Relaxed crystal structures

HfMn3 (I4mm), relaxed in r2SCAN:
{"group": "I4mm", "cell": {"a": 4.585, "c": 6.116}, "sites": [["Hf", "2a", 0, 0, 0], ["Mn", "2a", 0, 0, 0.4869], ["Mn", "4b", 0, 0.5, 0.2386]]}
